Relaxed surfaces of ThTe4 (I422)

Miller indices refer to the conventional cell with roughly a = 7.0 Å, c = 7.3 Å. A slab's termination, or an adsorbate's site, needn't be the most stable one. Unless it was free, the lattice is the bulk crystal's, which may come from another functional.

A (101) slab (12 Te and 3 Th atoms), relaxed in r2SCAN+rVV10:
15
Lattice="6.0939 0 0 2.2387 5.6677 0 0 0 29.6216" pbc="T T F"
Te 5.89 1.37 7.883
Te 4.166 5.374 8.784
Th 3.629 2.306 9.933
Te 6.613 3.53 9.912
Te 4.696 0.128 11.788
Te 3.578 3.729 12.764
Te 5.74 2.754 14.236
Th 7.7 5.259 14.811
Te 2.417 0.494 15.385
Te 2.305 2.863 16.857
Te 5.244 0.5 17.834
Th 3.61 2.293 19.689
Te 3.614 5.635 19.709
Te 6.653 2.921 20.838
Te 5.889 5.514 21.738

A (211) slab (24 Te and 6 Th atoms), relaxed in r2SCAN+rVV10 with the first 10 atoms held:
30
Lattice="6.0939 0 0 0.6223 10.0582 0 0 0 30.8903" pbc="T T F"
Th 4.477 9.82 13.473
Te 1.942 4.241 13.775
Te 5.286 6.747 13.982
Te 0.808 0.26 14.379
Te 4.152 2.766 14.586
Th 6.094 4.671 16.304
Te 4.181 9.151 16.606
Te 0.808 1.599 16.813
Te 3.047 5.17 17.21
Te 6.39 7.676 17.418
Te 2.536 6.676 8.029
Te 4.7 4.861 8.298
Te 1.17 2.569 8.415
Te 5.924 8.914 8.463
Th 2.902 9.83 9.046
Th 2.358 4.594 10.449
Te 3.652 1.716 11.043
Te 5.386 5.579 11.138
Te 0.619 9.753 11.176
Te 2.704 7.859 11.647
Te 5.212 3.653 19.136
Th 2.496 9.571 19.149
Te 2.597 6.318 19.797
Te 5.52 9.157 20.137
Te 1.391 2.36 20.169
Th 3.589 4.081 21.786
Te 3.352 0.721 21.95
Te 5.769 6.466 22.234
Te 0.35 3.946 23.311
Te 3.231 6.782 23.274

A (301) slab (24 Te and 6 Th atoms), relaxed in r2SCAN+rVV10 with the first 12 atoms held:
30
Lattice="6.8546 0 0 3.4273 11.5987 0 0 0 28.3244" pbc="T T F"
Te 5.872 4.57 11.783
Th 3.427 2.516 12.176
Te 5.872 0.461 12.568
Te 7.837 8.099 12.874
Te 7.837 3.99 13.66
Te 2.445 0.029 13.966
Th 3.427 9.573 14.358
Te 5.872 7.519 14.751
Te 4.409 3.558 15.057
Te 7.837 11.047 15.843
Te 2.445 7.086 16.149
Th 6.855 5.032 16.541
Te 7.961 8.72 7.823
Te 4.728 9.015 7.941
Te 4.367 5.105 8.902
Te 3.976 1.226 9.259
Th 9.505 10.473 9.864
Te 1.832 4.841 10.046
Th 6.383 7.163 10.037
Te 1.38 0.912 10.54
Te 3.953 8.291 11.594
Te 2.501 3.237 17.087
Te 4.318 10.59 17.195
Te 5.15 7.074 18.103
Th 3.215 0.547 18.508
Te 7.923 7.22 18.657
Te 5.54 2.911 18.849
Te 9.243 10.639 19.704
Te 0.536 1.356 20.3
Te 6.898 10.926 21.3

A (301) slab (24 Te and 6 Th atoms), relaxed in r2SCAN+rVV10 with the first 12 atoms held:
30
Lattice="6.8546 0 0 3.4273 11.5987 0 0 0 28.3244" pbc="T T F"
Te 5.872 4.57 11.783
Th 3.427 2.516 12.176
Te 5.872 0.461 12.568
Te 7.837 8.099 12.874
Te 7.837 3.99 13.66
Te 2.445 0.029 13.966
Th 3.427 9.573 14.358
Te 5.872 7.519 14.751
Te 4.409 3.558 15.057
Te 7.837 11.047 15.843
Te 2.445 7.086 16.149
Th 6.855 5.032 16.541
Te 8.052 8.642 7.849
Te 4.704 8.985 7.965
Te 4.371 5.086 8.9
Te 3.967 1.211 9.265
Th 9.507 10.439 9.861
Te 1.84 4.828 10.05
Th 6.386 7.172 10.024
Te 1.376 0.908 10.543
Te 3.956 8.273 11.611
Te 2.504 3.24 17.089
Te 4.327 10.575 17.199
Te 5.226 7.088 18.181
Th 3.225 0.549 18.508
Te 7.974 7.189 18.687
Te 5.541 2.908 18.855
Te 9.247 10.621 19.697
Te 0.536 1.338 20.292
Te 6.912 10.951 21.307
